Relaxed structures: I-4 ZnGa2S4(100) on P63mc GaN(11-20)

1 cell of ZnGa2S4(100) on 2 of GaN(11-20), with [010] along [1-100]; the film is strained by +4.4% and +0.3% in the plane and −2.3% along its normal. The learned potential PET-MAD placed the film on the substrate, for up to three pairs of terminations. DFT then relaxed up to 6 Å on each side of the interface, with the rest of the substrate held and the rest of the film rigid, and the same atoms of each slab alone.

The interface (62 Ga, 48 N, 28 S and 7 Zn atoms), relaxed in r2SCAN+rVV10:
145
Lattice="0 5.512 0 -10.3655 0 0 0 0 50.4" pbc="T T F"
N -7.115 0.934 6.807
N -1.933 0.934 6.807
N -9.708 4.575 6.807
N -4.525 4.575 6.807
Ga -5.309 0.725 7.035
Ga -0.126 0.725 7.035
Ga -7.901 4.783 7.033
Ga -2.718 4.783 7.033
N -9.723 1.835 8.394
N -4.54 1.835 8.394
Ga -7.774 1.857 8.356
Ga -2.591 1.857 8.356
N -7.133 3.675 8.394
Ga -5.184 3.653 8.355
N -1.95 3.675 8.394
Ga -0.002 3.653 8.355
N -7.143 0.927 9.983
Ga -5.188 0.911 10.011
N -1.96 0.927 9.983
Ga -0.005 0.911 10.011
N -9.734 4.583 9.983
Ga -7.779 4.6 10.011
N -4.551 4.583 9.983
Ga -2.597 4.6 10.011
N -9.727 1.837 11.578
Ga -7.774 1.837 11.578
N -4.544 1.837 11.578
Ga -2.592 1.837 11.578
N -7.135 3.675 11.578
Ga -5.183 3.675 11.578
N -1.953 3.675 11.578
Ga 0 3.675 11.578
N -7.135 0.919 13.169
Ga -5.183 0.919 13.169
N -1.953 0.919 13.169
Ga 0 0.919 13.169
N -9.727 4.593 13.169
Ga -7.774 4.593 13.169
N -4.544 4.593 13.169
Ga -2.592 4.593 13.169
N -9.727 1.837 14.76
Ga -7.774 1.837 14.76
N -4.544 1.837 14.76
Ga -2.592 1.837 14.76
N -7.135 3.675 14.76
Ga -5.183 3.675 14.76
N -1.953 3.675 14.76
Ga 0 3.675 14.76
N -7.135 0.919 16.352
Ga -5.183 0.919 16.352
N -1.953 0.919 16.352
Ga 0 0.919 16.352
N -9.727 4.593 16.352
Ga -7.774 4.593 16.352
N -4.544 4.593 16.352
Ga -2.592 4.593 16.352
N -9.727 1.837 17.943
Ga -7.774 1.837 17.943
N -4.544 1.837 17.943
Ga -2.592 1.837 17.943
N -7.135 3.675 17.943
Ga -5.183 3.675 17.943
N -1.953 3.675 17.943
Ga 0 3.675 17.943
Ga -10.364 0.913 19.527
N -7.135 0.924 19.516
Ga -5.184 0.922 19.517
N -1.947 0.901 19.532
N -9.727 4.588 19.535
Ga -7.769 4.601 19.545
N -4.539 4.604 19.511
Ga -2.594 4.579 19.555
N -9.736 1.823 21.105
Ga -2.596 1.813 21.108
Ga -7.784 1.867 21.085
N -4.531 1.871 21.054
Ga -10.355 3.659 21.112
Ga -5.184 3.698 21.1
N -7.144 3.706 21.155
N -1.947 3.651 21.187
N -7.114 0.959 22.636
N -4.541 4.68 22.634
N -1.921 0.852 22.728
Ga -5.187 0.995 22.673
N -9.724 4.586 22.73
Ga -10.329 0.902 22.751
Ga -2.618 4.564 22.792
Ga -7.762 4.664 22.787
Ga -2.748 1.853 24.103
Ga -7.739 1.968 24.145
N -4.55 2.049 24.106
Ga -0.007 3.437 24.102
N -9.61 1.802 24.246
Ga -5.243 3.766 24.207
N -7.146 3.816 24.406
N -1.846 3.502 24.503
S -3.922 5.15 25.614
S -7.076 1.294 26.146
Ga -2.39 3.76 26.429
Zn -7.357 3.678 26.53
Ga -5.13 0.829 27.051
S -3.606 2.327 27.849
S -1.025 5.008 27.763
S -9.085 2.363 27.976
S -6.304 4.817 28.348
Ga -7.806 0.862 29.238
Zn -2.357 0.875 29.206
Ga -10.277 3.678 29.307
S -6.37 2.214 30.453
S -3.795 5.034 30.489
S -1.162 2.306 30.613
S -9.113 5.111 30.637
Ga -5.102 0.896 31.813
Zn -7.665 3.647 31.821
Ga -2.543 3.654 31.817
S -1.168 5.015 33.044
S -9.051 2.235 33.083
S -3.857 2.299 33.123
S -6.353 5.053 33.164
Ga -7.726 0.898 34.396
Zn -2.482 0.891 34.4
Ga -10.285 3.652 34.392
S -6.35 2.259 35.623
S -1.171 2.297 35.743
S -3.868 4.991 35.662
S -9.04 5.055 35.702
Ga -5.102 0.896 36.971
Zn -7.665 3.647 36.98
Ga -2.543 3.654 36.975
S -9.061 2.254 38.239
S -1.145 5.008 38.174
S -3.842 2.298 38.285
S -6.37 5.061 38.323
Zn -2.418 0.883 39.52
Ga -7.748 0.924 39.553
Ga -10.27 3.677 39.554
S -6.345 2.178 40.819
S -3.848 5.124 40.842
S -1.158 2.319 40.921
S -9.044 5.071 40.881
Ga -2.987 3.329 41.79
Zn -7.243 3.972 41.885
Ga -5.173 0.866 42.391
S -3.794 2.27 43.49
S -6.438 5.073 43.597

The strained slab of I-4 ZnGa2S4(100) alone (14 Ga, 28 S and 7 Zn atoms), relaxed in r2SCAN+rVV10:
49
Lattice="0 5.512 0 -10.3655 0 0 0 0 32" pbc="T T F"
S -6.438 2.232 6.788
S -3.799 5.034 6.908
Ga -5.179 0.926 7.99
Zn -7.235 3.335 8.508
Ga -2.994 3.966 8.604
S -9.051 2.237 9.511
S -1.157 4.98 9.467
S -3.844 2.174 9.552
S -6.351 5.128 9.575
Ga -7.759 0.865 10.839
Ga -10.273 3.629 10.84
Zn -2.411 0.907 10.874
S -6.376 2.238 12.068
S -3.846 5.001 12.102
S -1.142 2.298 12.221
S -9.065 5.047 12.161
Ga -5.106 0.894 13.415
Zn -7.669 3.645 13.423
Ga -2.547 3.652 13.419
S -1.171 5.013 14.646
S -9.055 2.233 14.685
S -3.861 2.297 14.725
S -6.357 5.051 14.766
Ga -7.73 0.896 15.998
Zn -2.486 0.889 16.002
Ga -10.289 3.65 15.994
S -6.354 2.257 17.225
S -1.175 2.295 17.345
S -3.872 4.989 17.264
S -9.044 5.053 17.305
Ga -5.106 0.894 18.574
Zn -7.669 3.645 18.582
Ga -2.547 3.652 18.578
S -9.065 2.252 19.841
S -1.149 5.006 19.776
S -3.846 2.296 19.887
S -6.374 5.059 19.925
Zn -2.422 0.881 21.122
Ga -7.752 0.922 21.155
Ga -10.274 3.675 21.156
S -6.349 2.176 22.421
S -3.851 5.123 22.445
S -1.162 2.317 22.523
S -9.048 5.069 22.483
Ga -2.991 3.327 23.392
Zn -7.247 3.97 23.487
Ga -5.176 0.864 23.993
S -3.798 2.268 25.092
S -6.442 5.071 25.199
